Relaxed point defects in AsSe2 (C2)

Each is one defect in a periodic cell, named by the atoms that it adds and removes. Nearby atoms may have rearranged, and its site needn't be the most stable one. Unless it was free, the lattice is the bulk crystal's, which may come from another functional.

One interstitial Se atom (As16Se33, charge -2), relaxed in r2SCAN+rVV10:
49
Lattice="-7.7212 -6.2493 0.2306 1.3332 -6.2493 9.8384 -6.3881 4.1662 10.069" pbc="T T T"
Se -6.725 -4.613 3.684
As -8.493 -6.065 4.534
Se -4.18 -2.709 4.507
Se -4.223 -6.556 4.752
Se -2.164 -2.429 5.687
As -5.626 0.163 5.738
Se -9.894 -4.446 5.771
As -5.696 -8.179 5.889
As -5.657 -4.071 5.943
Se -7.401 -2.43 6.572
Se -7.437 -6.599 6.653
Se -2.642 -4.981 8.343
Se -2.853 -0.539 8.392
Se -5.192 -2.993 8.533
Se -10.612 -2.772 8.859
Se -5.473 -6.958 9.172
As -8.917 -8.41 9.434
As -1.08 -6.557 9.376
Se -5.467 -11.198 9.505
As -8.872 -0.121 9.513
As -8.869 -4.407 9.595
Se -5.393 1.61 9.594
As -4.051 -4.315 10.14
As -3.987 -8.521 10.527
As -3.963 -0.189 10.51
Se -7.263 -2.853 10.63
Se -7.318 -6.977 10.672
Se -7.406 -11.232 10.871
Se -7.304 1.16 10.923
As -11.598 -2.164 10.981
Se -2.341 -2.727 11.214
Se -2.312 -6.922 11.4
Se -10.079 -0.238 11.589
Se -9.939 -5.027 11.687
Se -8.402 -2.464 12.661
Se -5.394 -6.614 13.462
Se -5.431 -2.28 13.717
Se -13.172 -4.589 13.884
Se -2.892 -4.575 14.213
As -7.107 -8.133 14.305
As -7.158 -3.93 14.297
Se -10.563 -6.654 14.638
As -7.095 0.041 14.628
Se -8.438 -6.573 15.67
As -4.2 -2.003 15.768
Se -8.498 -2.671 15.91
Se -5.829 -4.583 16.611
Se -5.868 -0.403 16.683
Se -9.306 -4.8 18.484

One interstitial Se atom (As16Se33, charge -4), loosely relaxed in r2SCAN+rVV10:
49
Lattice="-7.7212 -6.2493 0.2306 1.3332 -6.2493 9.8384 -6.3881 4.1662 10.069" pbc="T T T"
Se -7.088 -4.344 3.6
Se -4.149 -2.747 4.389
Se -4.476 -6.254 4.609
As -8.674 -5.909 4.612
As -5.769 -7.893 5.638
As -5.72 -4.182 5.678
Se -2.242 -2.555 5.745
As -5.504 -0.029 5.693
Se -10.046 -4.325 5.86
Se 0.729 -4.258 6.593
Se -7.401 -2.293 6.607
Se -7.522 -6.42 6.671
Se -2.74 -5.151 8.327
Se -2.881 -0.639 8.436
Se -5.267 -3.154 8.587
Se -10.684 -2.952 8.878
Se -5.517 -7.061 9.188
As -1.166 -6.752 9.25
As -8.948 -8.54 9.417
As -8.969 -0.293 9.467
As -8.877 -4.48 9.67
Se -5.446 1.399 9.682
As -4.087 -4.428 10.164
As -4.029 -8.615 10.5
Se 0.241 -5.158 10.525
As -3.948 -0.33 10.592
Se -7.345 -7.185 10.704
Se -7.33 -2.932 10.783
Se -7.4 0.942 10.944
As -11.671 -2.336 10.996
Se -2.315 -2.878 11.218
Se -2.339 -7.083 11.368
Se -10.147 -0.431 11.554
Se -9.975 -5.08 11.747
Se -8.407 -2.593 12.875
Se -5.366 -6.671 13.415
Se -5.211 -2.022 13.672
Se -13.411 -4.445 13.775
Se -2.897 -4.686 14.129
As -7.169 -7.957 14.432
Se -10.423 -6.559 14.534
As -6.858 -3.788 14.47
As -7.08 -0.025 14.676
Se -8.36 -6.158 15.649
As -4.058 -1.729 15.742
Se -7.966 -2.52 16.065
Se -5.551 -4.726 16.642
Se -9.375 -4.914 18.437
Se -11.896 -7.249 19.514

One interstitial Se atom (As16Se33, charge -1, atomic moments summing to 0.7 μB), relaxed in r2SCAN+rVV10:
49
Lattice="-7.7212 -6.2493 0.2306 1.3332 -6.2493 9.8384 -6.3881 4.1662 10.069" pbc="T T T"
Se -6.729 -4.584 3.723
Se -4.2 -2.649 4.5
As -8.499 -6.038 4.573
Se -4.236 -6.486 4.84
Se -2.172 -2.437 5.679
As -5.606 0.201 5.674
Se -9.905 -4.398 5.776
As -5.717 -8.152 5.913
As -5.673 -4.014 5.94
Se -7.398 -2.351 6.574
Se -7.442 -6.568 6.692
Se -2.817 -0.611 8.316
Se -2.663 -4.984 8.396
Se -5.23 -2.991 8.671
Se -10.581 -2.8 8.852
Se -5.404 -6.976 9.212
As -8.872 -8.464 9.415
As -1.055 -6.531 9.401
Se -5.426 -11.25 9.488
Se -5.393 1.514 9.51
As -8.876 -4.479 9.56
As -8.826 -0.191 9.572
As -4.015 -4.299 10.232
As -3.97 -0.326 10.406
As -3.946 -8.493 10.542
Se -7.3 -7.001 10.651
Se -7.306 -2.939 10.715
Se -7.365 -11.193 10.858
Se -7.272 1.158 10.911
As -11.589 -2.239 10.963
Se -2.277 -2.73 11.226
Se -2.254 -6.945 11.437
Se -9.941 -5.205 11.619
Se -10.037 -0.33 11.648
Se -8.649 -2.563 12.616
Se -5.438 -6.533 13.452
Se -5.457 -2.29 13.635
Se -13.175 -4.523 13.882
Se -2.866 -4.548 14.164
As -7.128 -8.101 14.316
As -7.162 -3.887 14.418
Se -10.594 -6.564 14.581
As -7.111 0.11 14.575
Se -8.496 -6.568 15.665
As -4.227 -1.925 15.662
Se -8.506 -2.576 15.981
Se -5.851 -4.502 16.53
Se -5.903 -0.365 16.623
Se -9.221 -4.878 18.539

As in place of one Se atom (As17Se31, charge +1), relaxed in r2SCAN+rVV10:
48
Lattice="-7.7212 -6.2493 0.2306 1.3332 -6.2493 9.8384 -6.3881 4.1662 10.069" pbc="T T T"
Se -6.851 -4.419 3.692
Se -4.207 -2.467 4.334
As -8.537 -5.996 4.614
As -5.613 -8.123 5.623
Se -2.207 -2.367 5.595
As -5.618 -3.944 5.687
As -5.662 0.174 5.676
Se -9.953 -4.519 5.958
Se -7.297 -6.571 6.592
Se -7.288 -2.393 6.662
Se -2.834 -4.798 8.513
Se -2.894 -0.955 8.551
Se -11.422 -3.331 8.876
As -5.187 1.007 9.04
Se -5.337 -6.919 9.318
As -1.051 -6.369 9.298
As -8.758 0.038 9.324
Se -5.399 -10.835 9.411
As -8.892 -8.812 9.488
Se -5.454 -2.855 9.487
As -8.558 -4.98 9.759
Se -7.107 1.401 10.548
As -3.814 -8.416 10.609
Se -7.314 -7.063 10.667
As -3.88 -4.383 10.655
As -3.861 -0.351 10.684
Se -7.312 -11.041 10.785
Se -7.295 -3.285 10.904
As -11.779 -2.01 10.893
Se -2.05 -6.876 11.414
Se -9.782 -0.703 11.404
Se -2.089 -2.899 11.456
Se -9.857 -5.065 11.741
Se -5.563 -6.535 13.509
Se -5.506 -2.437 13.533
Se -13.215 -4.483 13.694
Se -2.89 -4.514 14.279
Se -10.583 -2.462 14.374
As -7.181 0.222 14.431
As -7.204 -8.126 14.513
Se -10.61 -6.741 14.496
As -7.22 -3.962 14.46
As -4.338 -1.948 15.581
Se -8.621 -2.368 15.687
Se -8.648 -6.63 15.806
Se -6.01 -4.503 16.48
Se -5.999 -0.286 16.459
Se -9.202 -4.663 18.517

As in place of one Se atom (As17Se31, charge -1), loosely relaxed in r2SCAN+rVV10:
48
Lattice="-7.7212 -6.2493 0.2306 1.3332 -6.2493 9.8384 -6.3881 4.1662 10.069" pbc="T T T"
Se -6.804 -4.44 3.672
Se -4.215 -2.413 4.444
As -8.463 -6.041 4.567
Se -2.162 -2.45 5.62
As -5.592 -8.144 5.679
As -5.621 -3.969 5.715
As -5.635 0.226 5.778
Se -9.88 -4.541 5.888
Se -7.276 -6.574 6.599
Se -7.297 -2.407 6.67
Se -2.891 -4.981 8.472
Se -2.838 -0.768 8.507
Se -10.519 -2.817 8.681
As -5.345 1.574 9.322
Se -5.468 -7.126 9.373
As -1.178 -6.579 9.38
Se -5.408 -2.833 9.38
As -8.814 -4.395 9.543
As -8.874 -8.612 9.573
As -8.835 -0.222 9.631
As -3.967 -0.094 10.523
As -3.903 -8.675 10.609
As -3.951 -4.442 10.553
As -11.857 -2.609 10.668
Se -7.354 -11.279 10.765
Se -7.348 -7.146 10.813
Se -7.318 -2.934 10.8
Se -7.257 1.288 10.78
Se -2.202 -2.926 11.417
Se -2.269 -6.999 11.465
Se -9.892 -4.864 11.616
Se -9.945 -0.642 11.651
Se -5.445 -2.41 13.5
Se -5.465 -6.548 13.564
Se -13.165 -4.458 13.706
Se -2.854 -4.561 14.278
Se -10.547 -6.662 14.43
As -7.141 -3.936 14.441
Se -10.565 -2.49 14.406
As -7.14 0.204 14.361
As -7.149 -8.113 14.48
As -4.282 -1.869 15.538
Se -8.583 -6.589 15.748
Se -8.571 -2.368 15.672
Se -5.974 -0.295 16.418
Se -5.965 -4.414 16.503
Se -9.239 -4.893 18.57
Se -11.873 -7.155 19.377

As in place of one Se atom (As17Se31, charge -3), relaxed in r2SCAN+rVV10:
48
Lattice="-7.7212 -6.2493 0.2306 1.3332 -6.2493 9.8384 -6.3881 4.1662 10.069" pbc="T T T"
As -6.951 -4.135 3.55
Se -4.607 -6.331 3.875
Se -4.055 -2.603 4.336
As -8.495 -5.911 4.453
As -5.622 -7.963 5.293
As -5.47 -4.219 5.486
Se -2.161 -2.48 5.728
As -5.61 0.056 5.712
Se -9.912 -4.536 5.886
Se -7.297 -6.508 6.45
Se 0.639 -4.186 6.479
Se -7.183 -2.468 6.621
Se -3.005 -4.932 8.529
Se -2.88 -0.804 8.604
Se -10.56 -2.872 8.682
As -1.265 -6.553 9.152
Se -5.433 -11.169 9.403
As -8.964 -0.211 9.353
Se -5.398 1.261 9.396
Se -5.519 -7.016 9.483
Se -5.428 -2.831 9.519
As -8.902 -8.684 9.628
As -8.867 -4.395 9.574
As -3.953 -8.557 10.639
Se -7.441 1.27 10.63
Se -7.402 -11.389 10.709
As -3.962 -4.442 10.689
As -3.923 -0.199 10.707
As -11.628 -2.3 10.847
Se -7.388 -7.258 10.924
Se -7.372 -2.938 10.863
Se -2.217 -7.011 11.373
Se -2.214 -2.903 11.512
Se -9.913 -0.689 11.524
Se -9.941 -4.823 11.686
Se -5.684 1.666 13.363
Se -5.442 -6.605 13.506
Se -5.419 -2.272 13.667
Se -2.931 -4.506 14.338
As -6.929 -8.422 14.357
Se -10.426 -6.663 14.469
As -7.169 0.013 14.623
As -7.372 -3.946 14.805
As -4.207 -1.74 15.627
Se -8.53 -6.181 15.814
Se -8.434 -2.342 16.112
Se -5.872 -4.621 16.582
Se -9.413 -4.929 18.488

Se in place of one As atom (As15Se33, charge +1), loosely relaxed in r2SCAN+rVV10:
48
Lattice="-7.7212 -6.2493 0.2306 1.3332 -6.2493 9.8384 -6.3881 4.1662 10.069" pbc="T T T"
Se -6.787 -4.49 3.755
Se -4.189 -2.445 4.407
Se -8.373 -6.053 4.753
Se -2.144 -2.429 5.614
As -5.48 -8.275 5.662
As -5.618 0.165 5.711
As -5.598 -3.927 5.786
Se -9.913 -4.591 5.963
Se -7.306 -2.365 6.633
Se -7.106 -6.674 6.807
Se -2.933 -4.899 8.462
Se -2.933 -0.787 8.488
Se -10.593 -2.814 8.674
Se -5.518 -11.212 9.33
Se -5.544 -6.953 9.285
As -1.21 -6.485 9.286
Se -5.485 -2.739 9.418
Se -5.47 1.327 9.371
As -8.918 -8.593 9.546
As -8.886 -4.407 9.547
As -8.906 -0.219 9.529
As -3.993 -8.583 10.466
As -3.984 -4.33 10.552
As -3.967 -0.197 10.579
As -11.71 -2.307 10.741
Se -7.395 -11.287 10.785
Se -7.401 -7.097 10.762
Se -7.399 -2.934 10.817
Se -7.394 1.274 10.768
Se -2.303 -7.015 11.352
Se -2.227 -2.835 11.418
Se -9.959 -4.874 11.627
Se -10.039 -0.652 11.595
Se -5.444 -6.595 13.496
Se -5.389 -2.399 13.474
Se -13.183 -4.4 13.737
Se -2.791 -4.595 14.257
As -7.162 -8.082 14.434
Se -10.554 -6.641 14.43
As -7.094 -3.927 14.403
Se -10.524 -2.543 14.427
As -7.12 0.208 14.369
As -4.263 -1.885 15.532
Se -8.511 -2.352 15.65
Se -8.548 -6.504 15.681
Se -5.936 -4.478 16.444
Se -5.956 -0.309 16.416
Se -9.304 -4.92 18.461

Se in place of one As atom (As15Se33, charge -1), loosely relaxed in r2SCAN+rVV10:
48
Lattice="-7.7212 -6.2493 0.2306 1.3332 -6.2493 9.8384 -6.3881 4.1662 10.069" pbc="T T T"
Se -6.985 -4.387 3.617
Se -8.671 -5.924 4.276
As -0.794 -3.728 4.29
Se -4.24 -6.52 4.382
Se -4.303 -2.254 4.363
Se -2.276 -2.312 5.59
Se -10.064 -4.624 5.719
As -5.721 0.171 5.662
As -5.668 -7.878 5.848
As -5.792 -4.138 5.767
Se 0.346 -4.33 6.336
Se -7.411 -2.434 6.657
Se -6.912 -6.19 6.968
Se -2.863 -5.029 8.484
Se -2.779 -0.818 8.478
Se -10.495 -2.905 8.671
As -1.095 -6.558 9.285
Se -5.365 -2.99 9.341
Se -5.365 1.213 9.318
As -8.788 -8.68 9.526
Se -5.318 -7.177 9.52
As -8.8 -4.479 9.541
As -8.777 -0.284 9.552
As -3.857 -0.279 10.547
Se -7.246 -11.261 10.61
As -3.879 -4.495 10.592
Se -7.281 -2.969 10.743
As -11.605 -2.343 10.725
As -3.764 -8.616 10.753
Se -7.3 -7.228 10.834
Se -7.229 1.16 10.786
Se -2.119 -2.944 11.385
Se -2.041 -7.018 11.478
Se -9.885 -4.939 11.63
Se -9.817 -0.873 11.632
Se -5.635 -6.608 13.521
Se -5.595 -2.354 13.483
Se -13.232 -4.214 13.794
Se -3.087 -4.416 14.239
Se -10.684 -6.654 14.39
As -7.271 -3.888 14.446
As -7.309 -8.172 14.491
As -4.424 -1.804 15.514
Se -8.726 -6.569 15.712
Se -8.602 -2.248 15.663
Se -6.087 -4.469 16.451
Se -9.166 -4.933 18.664
Se -11.71 -7.064 19.289

Se in place of one As atom (As15Se33, charge -3), loosely relaxed in r2SCAN+rVV10:
48
Lattice="-7.7212 -6.2493 0.2306 1.3332 -6.2493 9.8384 -6.3881 4.1662 10.069" pbc="T T T"
Se -6.987 -4.639 3.519
Se -4.327 -2.394 3.717
As -0.973 -3.837 4.481
As -8.5 -6.173 4.74
As -5.545 -3.856 5.269
As -5.634 0.339 5.692
As -5.638 -8.116 5.755
Se -9.829 -4.426 5.848
Se -2.336 -2.439 5.804
Se 0.323 -4.457 6.419
Se -7.196 -2.339 6.414
Se -7.169 -6.457 6.751
Se -2.885 -0.841 8.469
Se -2.886 -4.987 8.621
Se -10.539 -3.011 8.583
Se -5.46 1.191 9.308
As -1.132 -6.635 9.357
As -8.923 -0.184 9.367
Se -5.463 -3.174 9.454
As -8.856 -8.616 9.609
As -8.867 -4.508 9.575
Se -5.258 -7.293 10.105
Se -7.099 -11.421 10.519
As -3.988 -0.349 10.539
As -11.674 -2.304 10.571
As -3.764 -4.583 10.81
Se -7.402 -2.964 10.802
Se -7.347 1.14 10.759
Se -7.455 -7.009 10.921
Se -4.093 -8.983 11.289
Se -2.202 -2.742 11.473
Se -9.899 -0.918 11.529
Se -10.043 -4.978 11.625
Se -1.675 -6.37 11.653
Se -5.579 -6.246 13.531
Se -5.516 -2.36 13.515
Se -13.243 -4.422 13.812
As -7.138 -8.036 14.294
Se -2.819 -4.427 14.265
Se -10.557 -2.592 14.389
Se -10.642 -6.565 14.506
As -7.186 -3.905 14.483
As -4.368 -1.829 15.581
Se -8.596 -6.653 15.717
Se -8.628 -2.278 15.725
Se -5.956 -4.388 16.52
Se -9.041 -4.856 18.372
Se -11.611 -7.041 19.029

Se in place of one As atom (As15Se33, charge -2, atomic moments summing to 0.6 μB), loosely relaxed in r2SCAN+rVV10:
48
Lattice="-7.7212 -6.2493 0.2306 1.3332 -6.2493 9.8384 -6.3881 4.1662 10.069" pbc="T T T"
Se -6.871 -4.386 3.596
Se -4.201 -2.424 4.218
As -8.483 -6.035 4.537
As -5.617 -3.879 5.593
Se -2.249 -2.403 5.634
As -5.674 -8.097 5.715
As -5.659 0.328 5.7
Se -9.897 -4.525 5.838
Se 0.332 -4.427 6.36
Se -7.278 -6.488 6.645
Se -7.254 -2.301 6.594
Se -2.885 -0.85 8.442
Se -10.474 -3.003 8.581
Se -2.805 -5.041 8.656
Se -5.479 1.12 9.29
Se -5.43 -3.22 9.428
As -1.018 -6.603 9.535
As -8.934 -0.228 9.476
As -8.86 -8.645 9.58
As -8.84 -4.568 9.564
Se -5.338 -7.072 9.742
As -11.67 -2.392 10.549
As -3.979 -0.394 10.517
Se -7.003 -11.331 10.568
Se -7.425 -7.059 10.846
As -3.753 -4.605 10.811
Se -7.365 -3.024 10.785
Se -7.31 1.089 10.807
Se -4.148 -8.755 10.876
Se -2.176 -2.758 11.456
Se -10.04 -4.998 11.605
Se -10.001 -0.86 11.561
Se -1.669 -6.372 11.792
Se -5.551 -6.414 13.531
Se -5.527 -2.357 13.488
Se -13.227 -4.441 13.735
Se -2.897 -4.378 14.27
As -7.187 -8.031 14.448
As -7.217 -3.908 14.445
Se -10.619 -2.505 14.4
As -7.232 0.259 14.403
Se -10.632 -6.587 14.484
As -4.357 -1.844 15.547
Se -8.643 -2.336 15.696
Se -8.643 -6.549 15.783
Se -6.007 -4.382 16.482
Se -9.12 -4.839 18.587
Se -11.677 -7.248 18.96
